Relaxed structures: P21/m Bi2In4S9(001) on I-42d CuInSe2(110)

2 cells of Bi2In4S9(001) on 2 of CuInSe2(110), with [010] along [1-10]; the film is strained by +4.4% and +4.2% in the plane and −3.0% along its normal. The learned potential PET-MAD placed the film on the substrate, for up to three pairs of terminations. DFT then relaxed up to 6 Å on each side of the interface, with the rest of the substrate held and the rest of the film rigid, and the same atoms of each slab alone.

The interface (16 Bi, 22 Cu, 54 In, 72 S and 44 Se atoms), relaxed in r2SCAN+rVV10:
208
Lattice="4.7131 6.689 0 -9.4933 6.689 0 0 0 67.2" pbc="T T F"
Se -6.941 7.616 7.337
Se 0.162 7.616 7.337
Se -2.388 4.078 7.504
Se -4.778 10.767 7.504
In -9.012 6.515 8.209
In -1.908 6.515 8.209
Cu -6.826 9.763 8.226
Cu 0.277 9.763 8.226
Cu -6.184 6.815 9.446
Cu 0.919 6.815 9.446
Se -5.91 4.343 9.55
Se 1.193 4.343 9.55
In -1.187 3.265 9.651
In -3.577 9.954 9.651
Se -3.761 7.378 9.781
Se 3.342 7.378 9.781
Se -7.209 7.451 11.55
Se -0.106 7.451 11.55
In -4.744 3.377 11.673
In 2.359 3.377 11.673
Cu -2.399 6.683 11.657
Cu 4.705 6.683 11.657
Se -2.302 4.273 11.808
Se -4.692 10.962 11.808
Se -1.115 0.937 13.598
Se -3.506 7.626 13.598
Cu -1.195 3.345 13.722
In -5.942 6.689 13.722
In 1.161 6.689 13.722
Cu -3.585 10.034 13.722
Se 1.099 4.08 13.845
Se -1.291 10.769 13.845
Se -2.453 4.08 15.644
Se -4.843 10.769 15.644
In 0 0 15.767
Cu -4.747 3.344 15.767
Cu 2.357 3.344 15.767
In -2.39 6.689 15.767
Se -7.057 7.626 15.891
Se 0.046 7.626 15.891
Se -5.862 4.282 17.689
Se 1.241 4.282 17.689
In -1.195 3.345 17.813
Cu -5.942 6.689 17.813
Cu 1.161 6.689 17.813
In -3.585 10.034 17.813
Se -3.648 7.424 17.936
Se 3.455 7.424 17.936
Se -7.199 7.424 19.735
Se -0.096 7.424 19.735
Cu 0 0 19.859
In -4.747 3.344 19.859
In 2.357 3.344 19.859
Cu -2.39 6.689 19.859
Se -2.31 4.282 19.982
Se -4.701 10.971 19.982
Se -1.115 0.937 21.781
Se -3.506 7.626 21.781
Cu -1.195 3.345 21.904
In -5.942 6.689 21.904
In 1.161 6.689 21.904
Cu -3.585 10.034 21.904
Se 1.099 4.08 22.028
Se -1.291 10.769 22.028
Se -2.437 4.074 23.827
Se -4.87 10.789 23.805
Cu 2.346 3.35 23.948
In -2.383 6.696 23.948
Cu -0.004 10.007 23.917
In 0.007 0.011 23.954
Se -7.061 7.647 24.073
Se 0.067 7.609 24.093
Se -5.964 4.405 25.691
In -1.126 3.283 25.947
Se 1.301 4.223 25.933
Cu 1.23 6.617 25.963
In -3.644 10.085 25.993
Cu -6.023 6.794 26.099
Se -3.701 7.49 26.052
Se 3.506 7.378 26.174
In -0.09 10.056 27.706
Se -2.365 4.405 27.935
Cu -2.294 6.866 27.908
Se 0.047 7.489 27.864
Se -7.133 7.357 28.13
Cu -0.004 0.142 28.225
In -7.141 9.97 28.153
Se -4.71 10.998 28.221
S -3.47 7.226 29.811
S -1.16 10.539 29.878
S -0.693 1.374 30.056
S 1.533 4.772 30.057
In -5.912 6.359 30.428
In -3.649 9.626 30.53
Bi -2.724 2.954 30.614
Bi -0.573 6.495 30.562
S -6.131 8.695 31.516
S -3.761 11.992 31.514
In 1.061 3.159 31.98
In 3.478 6.48 31.981
S -1.301 4.445 32.259
S 1.071 7.774 32.279
S -5.093 5.47 32.878
S -2.721 8.794 32.934
S -0.004 1.482 33.492
S 2.336 4.839 33.485
In -4.909 7.825 33.635
In -2.55 11.181 33.63
Bi -2.513 3.478 35.368
Bi -0.156 6.822 35.368
S -2.863 6.214 35.659
In -8.529 7.707 35.726
S -6.052 8.457 35.707
S -0.506 9.559 35.659
In -6.173 11.052 35.726
S -3.696 11.801 35.707
S 0.32 3.94 35.938
S 2.676 7.284 35.938
S -2.549 3.479 37.922
S -0.192 6.824 37.922
S 0.652 1.198 38.218
S 3.009 4.543 38.218
S -5.662 5.656 38.179
In -3.178 6.402 38.154
S -3.305 9 38.179
In -0.821 9.747 38.154
Bi 0.303 3.944 38.491
Bi 2.66 7.288 38.491
In -6.711 6.418 40.253
In -4.354 9.762 40.253
S -2.206 5.736 40.361
S 0.151 9.081 40.361
S -6.574 8.82 40.949
S -4.217 12.165 40.949
S -1.263 2.541 41.813
S 1.094 5.885 41.813
In -3.437 4.103 41.896
In -1.08 7.447 41.896
S -5.534 5.556 42.353
S -3.177 8.9 42.353
In -5.612 8.142 43.309
In -3.255 11.486 43.309
Bi 0.194 3.971 43.537
Bi 2.551 7.316 43.537
S -1.903 5.521 43.787
S 0.453 8.866 43.787
S -8.055 7.381 44.031
S -5.698 10.726 44.031
S -4.694 7.461 45.57
S -2.337 10.806 45.57
S -1.354 2.634 45.809
S 1.003 5.979 45.809
Bi -3.465 4.172 46.066
Bi -1.108 7.516 46.066
In -7.14 6.697 46.289
In -4.784 10.042 46.289
S -7.221 9.279 47.251
S -4.864 12.624 47.251
In 0.179 4.048 47.697
In 2.535 7.393 47.697
S -1.997 5.607 47.787
S 0.36 8.951 47.787
S -6.179 6.015 48.649
S -3.823 9.359 48.649
S -1.053 2.413 49.234
S 1.304 5.757 49.234
In -6.035 8.416 49.35
In -3.679 11.761 49.35
Bi -3.55 4.209 51.078
Bi -1.194 7.553 51.078
In -0.073 1.749 51.435
In 2.283 5.094 51.435
S -3.9 6.945 51.369
S -7.09 9.188 51.417
S -1.544 10.29 51.369
S -4.733 12.532 51.417
S -0.718 4.671 51.648
S 1.639 8.015 51.648
S -3.586 4.21 53.632
S -1.229 7.554 53.632
S -0.385 1.929 53.928
S 1.971 5.274 53.928
S -6.699 6.387 53.889
In -4.215 7.133 53.864
S -4.342 9.731 53.889
In -1.859 10.478 53.864
Bi -0.734 4.675 54.201
Bi 1.623 8.019 54.201
In -7.49 6.965 56.121
In -5.133 10.31 56.121
S -3.502 6.625 56.185
S -1.145 9.97 56.185
S -7.474 9.456 56.514
S -5.117 12.8 56.514
S -2.269 3.259 57.094
S 0.087 6.603 57.094
In -4.516 4.833 57.772
In -2.16 8.178 57.772
S -6.592 6.309 58.398
S -4.235 9.653 58.398
Bi -0.692 4.642 58.691
Bi 1.665 7.986 58.691
In -6.937 9.103 58.984
In -4.58 12.447 58.984
S -2.715 6.056 59.39
S -0.359 9.4 59.39
S 0.382 1.452 59.874
S 2.739 4.796 59.874

The strained slab of P21/m Bi2In4S9(001) alone (16 Bi, 32 In and 72 S atoms), relaxed in r2SCAN+rVV10:
120
Lattice="4.7131 6.689 0 -9.4933 6.689 0 0 0 43.2" pbc="T T F"
S -3.655 6.622 6.556
S -1.298 9.966 6.555
S -0.527 2.161 6.986
S 1.83 5.505 6.986
In -5.85 5.681 7.428
In -3.493 9.026 7.428
Bi -2.551 3.572 7.693
Bi -0.194 6.915 7.693
S -6.147 8.546 7.986
S -3.79 11.891 7.986
In 1.273 3.37 8.61
In 3.63 6.715 8.611
S -0.966 4.929 9.301
S 1.391 8.274 9.3
S -5.286 5.382 9.897
S -2.929 8.726 9.896
S 0.301 1.535 10.184
S 2.659 4.878 10.184
In -5.273 7.875 10.285
In -2.917 11.218 10.286
Bi -2.523 3.502 12.174
Bi -0.167 6.846 12.174
S -2.873 6.238 12.465
In -8.54 7.731 12.531
S -6.063 8.481 12.513
S -0.517 9.583 12.465
In -6.183 11.076 12.531
S -3.706 11.825 12.513
S 0.309 3.964 12.744
S 2.666 7.308 12.744
S -2.559 3.503 14.728
S -0.202 6.848 14.728
S 0.642 1.222 15.024
S 2.998 4.567 15.024
S -5.672 5.68 14.984
In -3.188 6.426 14.96
S -3.315 9.024 14.984
In -0.832 9.771 14.96
Bi 0.293 3.968 15.297
Bi 2.65 7.312 15.297
In -6.721 6.442 17.059
In -4.365 9.786 17.059
S -2.216 5.76 17.166
S 0.141 9.105 17.166
S -6.584 8.844 17.755
S -4.227 12.189 17.755
S -1.273 2.564 18.619
S 1.083 5.909 18.619
In -3.447 4.127 18.702
In -1.09 7.471 18.702
S -5.544 5.58 19.159
S -3.187 8.924 19.159
In -5.622 8.166 20.115
In -3.265 11.51 20.115
Bi 0.184 3.995 20.343
Bi 2.541 7.34 20.343
S -1.914 5.545 20.592
S 0.443 8.889 20.592
S -8.065 7.405 20.837
S -5.709 10.75 20.837
S -4.704 7.485 22.376
S -2.348 10.83 22.376
S -1.364 2.658 22.615
S 0.992 6.003 22.615
Bi -3.475 4.196 22.871
Bi -1.118 7.54 22.871
In -7.151 6.721 23.095
In -4.794 10.066 23.095
S -7.231 9.303 24.057
S -4.875 12.648 24.057
In 0.168 4.072 24.503
In 2.525 7.417 24.503
S -2.007 5.631 24.593
S 0.35 8.975 24.593
S -6.19 6.039 25.454
S -3.833 9.383 25.454
S -1.063 2.437 26.04
S 1.293 5.781 26.04
In -6.046 8.44 26.156
In -3.689 11.785 26.156
Bi -3.561 4.233 27.884
Bi -1.204 7.577 27.884
In -0.084 1.773 28.241
In 2.273 5.118 28.241
S -3.911 6.969 28.174
S -7.1 9.212 28.223
S -1.554 10.314 28.174
S -4.743 12.556 28.223
S -0.728 4.695 28.454
S 1.628 8.039 28.454
S -3.596 4.234 30.438
S -1.24 7.578 30.438
S -0.396 1.953 30.734
S 1.961 5.298 30.734
S -6.709 6.411 30.694
In -4.226 7.157 30.67
S -4.353 9.755 30.694
In -1.869 10.502 30.67
Bi -0.744 4.699 31.006
Bi 1.612 8.043 31.006
In -7.5 6.989 32.927
In -5.144 10.334 32.927
S -3.512 6.649 32.991
S -1.156 9.993 32.991
S -7.484 9.48 33.32
S -5.128 12.824 33.32
S -2.279 3.283 33.9
S 0.077 6.627 33.9
In -4.527 4.857 34.578
In -2.17 8.201 34.578
S -6.602 6.333 35.204
S -4.246 9.677 35.204
Bi -0.702 4.666 35.497
Bi 1.654 8.01 35.497
In -6.947 9.127 35.79
In -4.591 12.471 35.79
S -2.726 6.08 36.196
S -0.369 9.424 36.196
S 0.372 1.476 36.68
S 2.728 4.82 36.68

The interface (16 Bi, 22 Cu, 54 In, 72 S and 44 Se atoms), relaxed in r2SCAN+rVV10:
208
Lattice="4.7131 6.689 0 -9.4933 6.689 0 0 0 67.2" pbc="T T F"
Se -6.941 7.616 7.231
Se 0.162 7.616 7.231
Se -2.388 4.078 7.397
Se -4.778 10.767 7.397
In -9.012 6.515 8.102
In -1.908 6.515 8.102
Cu -6.826 9.763 8.119
Cu 0.277 9.763 8.119
Cu -6.184 6.815 9.339
Cu 0.919 6.815 9.339
Se -5.91 4.343 9.443
Se 1.193 4.343 9.443
In -1.187 3.265 9.544
In -3.577 9.954 9.544
Se -3.761 7.378 9.675
Se 3.342 7.378 9.675
Se -7.209 7.451 11.443
Se -0.106 7.451 11.443
In -4.744 3.377 11.567
In 2.359 3.377 11.567
Cu -2.399 6.683 11.55
Cu 4.705 6.683 11.55
Se -2.302 4.273 11.701
Se -4.692 10.962 11.701
Se -1.115 0.937 13.491
Se -3.506 7.626 13.491
Cu -1.195 3.345 13.615
In -5.942 6.689 13.615
In 1.161 6.689 13.615
Cu -3.585 10.034 13.615
Se 1.099 4.08 13.738
Se -1.291 10.769 13.738
Se -2.453 4.08 15.537
Se -4.843 10.769 15.537
In 0 0 15.661
Cu -4.747 3.344 15.661
Cu 2.357 3.344 15.661
In -2.39 6.689 15.661
Se -7.057 7.626 15.784
Se 0.046 7.626 15.784
Se -5.862 4.282 17.583
Se 1.241 4.282 17.583
In -1.195 3.345 17.706
Cu -5.942 6.689 17.706
Cu 1.161 6.689 17.706
In -3.585 10.034 17.706
Se -3.648 7.424 17.83
Se 3.455 7.424 17.83
Se -7.199 7.424 19.628
Se -0.096 7.424 19.628
Cu 0 0 19.752
In -4.747 3.344 19.752
In 2.357 3.344 19.752
Cu -2.39 6.689 19.752
Se -2.31 4.282 19.875
Se -4.701 10.971 19.875
Se -1.115 0.937 21.674
Se -3.506 7.626 21.674
Cu -1.195 3.345 21.798
In -5.942 6.689 21.798
In 1.161 6.689 21.798
Cu -3.585 10.034 21.798
Se 1.099 4.08 21.921
Se -1.291 10.769 21.921
Se -2.444 4.06 23.683
Se -4.891 10.809 23.695
In -2.365 6.663 23.819
Cu -0.012 10.006 23.817
In -0.042 0.04 23.893
Cu 2.299 3.4 23.916
Se -7.097 7.668 23.944
Se 0.063 7.611 23.956
Se -5.788 4.269 25.738
In -3.449 9.988 25.695
Cu -5.916 6.649 25.756
In -1.282 3.392 25.912
Se 1.195 4.329 25.86
Se -3.664 7.429 25.931
Cu 1.078 6.764 25.96
Se 3.402 7.459 26.11
In -6.972 9.807 27.737
Cu -9.374 6.675 27.843
Se -7.081 7.269 27.759
Se -0.195 7.434 27.832
Se -2.458 4.446 27.932
Se -4.645 10.951 27.855
Cu -2.535 6.899 28.018
In -0.079 9.97 28.014
S -3.653 7.562 29.869
S -6.063 4.276 29.978
S -0.157 0.122 30.241
Bi 1.654 6.347 30.225
In -6.005 6.811 30.159
In -3.652 9.995 30.212
Bi -0.657 2.941 30.276
S 2.184 3.458 30.271
S -3.3 2.325 30.68
S -0.929 5.652 30.694
S -6.7 7.249 32.497
S -4.371 10.556 32.509
S -0.345 2.756 32.816
S 1.996 6.077 32.794
Bi -4.761 13.344 32.821
S -3.885 5.245 32.932
S -1.534 8.583 32.932
Bi -7.084 9.998 32.932
In -3.847 2.711 33.015
In -1.465 6.036 33.004
In -4.981 6.016 34.98
In -2.625 9.361 34.98
S -0.476 5.335 35.087
S 1.881 8.679 35.087
S -7.2 5.074 35.675
S -4.844 8.419 35.675
S 0.467 2.139 36.539
S 2.824 5.483 36.539
In -1.707 3.701 36.623
In 0.65 7.046 36.623
S -3.804 5.154 37.08
S -1.448 8.499 37.08
In -6.238 4.396 38.036
In -3.882 7.74 38.036
Bi 1.924 3.57 38.264
Bi 4.281 6.914 38.264
S -0.174 5.119 38.513
S 2.183 8.464 38.513
S -6.325 6.98 38.757
S -3.968 10.324 38.757
S -2.964 7.06 40.297
S -0.608 10.404 40.297
S 0.376 2.233 40.536
S 2.732 5.577 40.536
Bi -1.735 3.77 40.792
Bi 0.622 7.115 40.792
In -5.411 6.295 41.016
In -3.054 9.64 41.016
S -7.848 5.533 41.978
S -5.491 8.878 41.978
In 1.908 3.646 42.424
In 4.265 6.991 42.424
S -2.623 1.861 42.514
S -0.267 5.205 42.514
S -4.45 5.613 43.375
S -2.093 8.958 43.375
S 0.677 2.011 43.961
S 3.033 5.356 43.961
In -4.306 8.015 44.077
In -1.949 11.359 44.077
Bi -1.821 3.807 45.805
Bi 0.536 7.152 45.805
S -4.527 3.199 46.095
S -7.716 5.442 46.144
S -2.171 6.544 46.095
S -5.36 8.786 46.144
In -7.837 8.037 46.162
In -5.48 11.381 46.162
S 1.012 4.269 46.375
S 3.368 7.614 46.375
S -1.856 3.808 48.359
S 0.5 7.153 48.359
S -4.969 5.985 48.615
In -2.485 6.732 48.59
S -2.613 9.33 48.615
In -0.129 10.076 48.59
S -8.149 8.217 48.654
S -5.792 11.561 48.654
Bi 0.996 4.273 48.927
Bi 3.352 7.617 48.927
In -6.019 6.747 50.69
In -3.662 10.091 50.69
S -1.513 6.066 50.797
S 0.843 9.41 50.797
S -8.238 5.805 51.385
S -5.881 9.15 51.385
S -0.57 2.87 52.249
S 1.786 6.214 52.249
In -2.744 4.432 52.333
In -0.388 7.777 52.333
S -4.841 5.885 52.79
S -2.485 9.23 52.79
In -7.276 5.127 53.746
In -4.919 8.471 53.746
Bi 0.887 4.301 53.974
Bi 3.243 7.645 53.974
S -1.211 5.85 54.223
S 1.146 9.195 54.223
S -7.362 7.71 54.467
S -5.006 11.055 54.467
S -0.629 3.049 56.162
S 1.728 6.394 56.162
S -4.17 7.705 56.17
S -1.813 11.049 56.17
Bi -2.511 4.717 56.558
Bi -0.154 8.062 56.558
In -6.609 6.868 56.741
In -4.252 10.212 56.741
S -9.17 6.579 57.146
S -6.814 9.924 57.146
S -3.377 2.748 58.318
S -1.021 6.092 58.318
In -1.014 1.734 58.376
In 1.343 5.079 58.376
In -6.588 8.972 59.421
In -4.231 12.316 59.421
S -6.501 6.505 59.469
S -4.145 9.85 59.469
S 0.594 3.101 59.98
S 2.951 6.445 59.98

The strained slab of P21/m Bi2In4S9(001) alone (16 Bi, 32 In and 72 S atoms), relaxed in r2SCAN+rVV10:
120
Lattice="4.7131 6.689 0 -9.4933 6.689 0 0 0 43.2" pbc="T T F"
S -6.171 4.348 6.497
S -3.816 7.693 6.496
Bi -0.319 2.727 7.026
Bi 2.037 6.071 7.027
S -3.089 2.177 7.202
S -0.733 5.522 7.202
S -9.385 6.614 7.244
S -7.029 9.958 7.244
In -5.321 6.252 7.715
In -2.964 9.596 7.714
S -0.327 2.734 9.549
In -1.213 5.858 9.539
In 1.143 9.203 9.539
S 2.029 6.078 9.55
S -6.605 7.157 9.644
S -4.248 10.501 9.643
S -3.727 5.129 9.674
S -1.37 8.473 9.674
Bi -9.349 6.587 9.776
Bi -6.993 9.932 9.777
In -4.971 6.014 11.695
In -2.615 9.358 11.695
S -2.823 1.988 11.802
S -0.466 5.333 11.802
S -7.191 5.072 12.39
S -4.834 8.417 12.39
S 0.477 2.137 13.254
In -1.697 3.699 13.337
S 2.834 5.481 13.254
In 0.66 7.044 13.337
S -3.794 5.152 13.795
S -1.437 8.497 13.795
In -6.229 4.394 14.751
In -3.872 7.738 14.751
Bi 1.934 3.568 14.979
Bi 4.291 6.912 14.979
S -0.163 5.117 15.228
S 2.193 8.462 15.228
S -6.315 6.978 15.472
S -3.958 10.322 15.472
S -2.954 7.058 17.012
S -0.598 10.402 17.012
S 0.386 2.231 17.251
S 2.743 5.575 17.251
Bi -1.725 3.768 17.507
Bi 0.632 7.113 17.507
In -5.401 6.293 17.731
In -3.044 9.638 17.731
S -7.838 5.531 18.692
S -5.481 8.876 18.692
In 1.919 3.644 19.139
In 4.275 6.989 19.139
S -2.613 1.859 19.229
S -0.257 5.203 19.229
S -4.44 5.611 20.09
S -2.083 8.956 20.09
S 0.687 2.009 20.676
S 3.043 5.353 20.676
In -4.296 8.013 20.792
In -1.939 11.357 20.792
Bi -1.811 3.805 22.519
Bi 0.546 7.15 22.519
S -4.517 3.197 22.81
S -2.161 6.542 22.81
S -7.707 5.44 22.859
In -7.827 8.035 22.877
S -5.35 8.784 22.859
In -5.47 11.379 22.877
S 1.022 4.267 23.09
S 3.378 7.611 23.09
S -1.846 3.806 25.074
S 0.51 7.151 25.074
S -4.959 5.983 25.33
In -2.475 6.73 25.305
S -2.603 9.328 25.33
In -0.119 10.074 25.305
S -8.139 8.215 25.369
S -5.782 11.559 25.369
Bi 1.006 4.271 25.642
Bi 3.362 7.615 25.642
In -6.008 6.745 27.405
In -3.652 10.089 27.405
S -3.86 2.719 27.512
S -1.503 6.064 27.512
S -8.228 5.803 28.1
S -5.871 9.148 28.1
S -0.56 2.868 28.964
In -2.734 4.43 29.047
S 1.796 6.212 28.964
In -0.378 7.774 29.047
S -4.831 5.883 29.505
S -2.475 9.228 29.505
In -7.266 5.125 30.461
In -4.909 8.469 30.461
Bi 0.897 4.299 30.689
Bi 3.253 7.643 30.689
S -1.201 5.848 30.938
S 1.156 9.193 30.938
S -7.353 7.708 31.182
S -4.996 11.053 31.182
S -0.619 3.047 32.877
S 1.738 6.392 32.877
S -4.16 7.703 32.885
S -1.803 11.047 32.885
Bi -2.501 4.715 33.273
Bi -0.144 8.06 33.273
In -6.599 6.866 33.456
In -4.242 10.21 33.456
S -9.16 6.577 33.861
S -6.804 9.922 33.861
S -3.367 2.746 35.033
S -1.011 6.09 35.033
In -1.004 1.732 35.091
In 1.353 5.077 35.091
In -6.578 8.97 36.136
In -4.221 12.314 36.136
S -6.491 6.503 36.184
S -4.135 9.848 36.184
S 0.604 3.099 36.694
S 2.961 6.443 36.694

The interface (16 Bi, 22 Cu, 54 In, 72 S and 44 Se atoms), relaxed in r2SCAN+rVV10:
208
Lattice="4.7131 6.689 0 -9.4933 6.689 0 0 0 71.68" pbc="T T F"
Se -6.941 7.616 6.679
Se 0.162 7.616 6.679
Se -2.388 4.078 6.846
Se -4.778 10.767 6.846
In -9.012 6.515 7.551
In -1.908 6.515 7.551
Cu -6.826 9.763 7.567
Cu 0.277 9.763 7.567
Cu -6.184 6.815 8.788
Cu 0.919 6.815 8.788
Se -5.91 4.343 8.891
Se 1.193 4.343 8.891
In -1.187 3.265 8.993
In -3.577 9.954 8.993
Se -3.761 7.378 9.124
Se 3.342 7.378 9.124
Se -7.209 7.451 10.892
Se -0.106 7.451 10.892
In -4.744 3.377 11.015
In 2.359 3.377 11.015
Cu -2.399 6.683 10.999
Cu 4.705 6.683 10.999
Se -2.302 4.273 11.149
Se -4.692 10.962 11.149
Se -1.115 0.937 12.94
Se -3.506 7.626 12.94
Cu -1.195 3.345 13.063
In -5.942 6.689 13.063
In 1.161 6.689 13.063
Cu -3.585 10.034 13.063
Se 1.099 4.08 13.187
Se -1.291 10.769 13.187
Se -2.453 4.08 14.986
Se -4.843 10.769 14.986
In 0 0 15.109
Cu -4.747 3.344 15.109
Cu 2.357 3.344 15.109
In -2.39 6.689 15.109
Se -7.057 7.626 15.233
Se 0.046 7.626 15.233
Se -5.862 4.282 17.031
Se 1.241 4.282 17.031
In -1.195 3.345 17.155
Cu -5.942 6.689 17.155
Cu 1.161 6.689 17.155
In -3.585 10.034 17.155
Se -3.648 7.424 17.278
Se 3.455 7.424 17.278
Se -7.199 7.424 19.077
Se -0.096 7.424 19.077
Cu 0 0 19.201
In -4.747 3.344 19.201
In 2.357 3.344 19.201
Cu -2.39 6.689 19.201
Se -2.31 4.282 19.324
Se -4.701 10.971 19.324
Se -1.115 0.937 21.123
Se -3.506 7.626 21.123
Cu -1.195 3.345 21.246
In -5.942 6.689 21.246
In 1.161 6.689 21.246
Cu -3.585 10.034 21.246
Se 1.099 4.08 21.37
Se -1.291 10.769 21.37
Se -2.514 4.057 23.125
Se -4.794 10.748 23.192
In -2.433 6.65 23.29
In 4.696 6.671 23.284
Cu -7.107 10.034 23.328
Se -7.062 7.615 23.432
Se -0.027 7.65 23.394
Cu -0.103 10.063 23.361
Se 1.124 4.476 25.049
In -1.228 3.361 25.287
Se 3.288 7.436 25.339
In -3.423 10.044 25.334
Se -5.756 4.346 25.36
Cu -6.059 6.779 25.525
Cu 0.867 6.918 25.495
Se -3.67 7.441 25.477
In -7.007 9.505 26.397
Cu -4.705 12.99 26.711
Cu -1.874 6.653 26.808
Se -4.952 10.746 27.374
In -4.41 3.323 27.466
Se -2.022 4.367 27.483
Se -7.419 7.256 27.471
Se 0.124 7.482 27.635
Bi -4.747 7.332 29.222
S -4.844 4.667 29.611
Bi -2.781 11.123 29.757
S -2.497 8.588 30.142
S -5.989 7.6 31.328
S -3.286 11.432 32.163
S -2.896 6.359 32.842
In -2.746 8.948 32.787
S -0.278 9.731 32.831
In -5.438 5.604 32.851
In -1.993 5.761 35.035
S -6.317 6.303 35.015
S -3.847 9.506 34.958
In 0.446 9.101 35.072
S 0.304 6.647 35.535
S -1.99 3.308 35.566
S -7.201 9.485 36.52
In -2.78 11.262 36.519
S -4.861 12.813 36.512
In -5.101 7.946 36.578
S -0.684 9.866 37.144
S -3.044 6.495 37.161
In -2.846 3.866 37.996
In -0.49 7.211 37.996
Bi 0.841 1.348 38.224
Bi 3.198 4.692 38.224
S -6.555 6.487 38.473
S -4.198 9.832 38.473
S -0.403 4.627 38.718
S 1.953 7.972 38.718
S -3.764 4.547 40.257
S -1.408 7.892 40.257
S -7.104 9.374 40.496
S -4.748 12.719 40.496
Bi -4.993 7.836 40.752
Bi -2.637 11.181 40.752
In -1.318 5.311 40.976
In 1.039 8.656 40.976
S -1.237 2.729 41.938
S 1.119 6.074 41.938
In 0.857 1.271 42.384
In 3.213 4.616 42.384
S -6.461 6.401 42.474
S -4.105 9.746 42.474
S -2.278 5.993 43.335
S 0.078 9.338 43.335
S -7.405 9.596 43.921
S -5.048 12.94 43.921
In -2.423 3.592 44.037
In -0.066 6.936 44.037
Bi -4.908 7.799 45.765
Bi -2.551 11.144 45.765
S -1.368 2.821 46.104
In 1.109 3.57 46.122
S -4.558 5.063 46.056
S 0.988 6.165 46.104
In 3.465 6.915 46.122
S -2.201 8.408 46.056
S -7.74 7.338 46.335
S -5.383 10.682 46.335
S -4.872 7.798 48.319
S -2.515 11.143 48.319
S 1.421 3.39 48.615
In -4.243 4.875 48.551
S -1.759 5.622 48.575
S 3.777 6.735 48.615
In -1.886 8.219 48.551
S 0.598 8.966 48.575
Bi -7.724 7.334 48.888
Bi -5.367 10.678 48.888
In -0.71 4.86 50.65
In 1.647 8.204 50.65
S -5.215 5.541 50.757
S -2.858 8.886 50.757
S -0.847 2.457 51.346
S 1.51 5.801 51.346
S -6.158 8.737 52.209
S -3.801 12.081 52.209
In -3.984 7.175 52.293
In -1.627 10.519 52.293
S -1.887 5.722 52.75
S 0.47 9.066 52.75
In -1.809 3.135 53.706
In 0.548 6.48 53.706
Bi -7.615 7.306 53.934
Bi -5.258 10.65 53.934
S -5.517 5.756 54.183
S -3.161 9.101 54.183
S 0.634 3.896 54.428
S 2.991 7.241 54.428
S -2.727 3.816 55.967
S -0.37 7.161 55.967
S -6.067 8.643 56.206
S -3.71 11.987 56.206
Bi -3.956 7.106 56.462
Bi -1.599 10.45 56.462
In -0.28 4.58 56.686
In 2.076 7.925 56.686
S -0.2 1.998 57.648
S 2.157 5.343 57.648
In -7.579 7.208 58.148
In -5.223 10.553 58.148
S -5.445 5.679 58.164
S -3.089 9.024 58.164
S -1.23 5.246 59.104
S 1.126 8.59 59.104
In -1.343 2.822 59.695
In 1.014 6.167 59.695
S -6.423 8.894 59.698
S -4.067 12.239 59.698
S -0.433 2.17 61.845
S 1.924 5.514 61.845
In -7.393 9.575 61.885
In -5.037 12.92 61.885
S -7.164 6.912 62.671
S -4.807 10.257 62.671
S 1.596 3.25 64.625
S 3.953 6.595 64.625
Bi -7.773 7.347 65.017
Bi -5.417 10.691 65.017
